Relaxed crystal structures

LiBeH3 (C2), relaxed in r2SCAN:
{"group": "C2", "cell": {"a": 9.184, "b": 3.904, "c": 5.145, "beta": 99.91}, "sites": [["Li", "4c", 0.1242, 0, 0.3674], ["Be", "4c", 0.2226, 0.945, 0.85], ["H", "4c", 0.0774, 0.0029, 0.7238], ["H", "4c", 0.1782, 0.5108, 0.3288], ["H", "4c", 0.2388, 0.5785, 0.8883]]}

LiGaH4 (Cmcm), relaxed in r2SCAN:
{"group": "Cmcm", "cell": {"a": 6.435, "b": 6.862, "c": 6.113}, "sites": [["Li", "4c", 0, 0.0775, 0.25], ["Ga", "4c", 0, 0.6744, 0.25], ["H", "8f", 0, 0.1787, 0.5477], ["H", "8g", 0.1999, 0.544, 0.25]]}

Li2MgH4 (Pbam), relaxed in r2SCAN:
{"group": "Pbam", "cell": {"a": 4.874, "b": 9.254, "c": 2.913}, "sites": [["Li", "4g", 0.0152, 0.29, 0], ["Mg", "2b", 0, 0, 0.5], ["H", "4g", 0.2044, 0.0875, 0], ["H", "4h", 0.2224, 0.8244, 0.5]]}

LiCaH3 (R-3c), relaxed in r2SCAN:
{"group": "R-3c", "cell": {"a": 5.209, "c": 12.41}, "sites": [["Li", "6b", 0, 0, 0], ["Ca", "6a", 0, 0, 0.25], ["H", "18e", 0.4433, 0, 0.25]]}
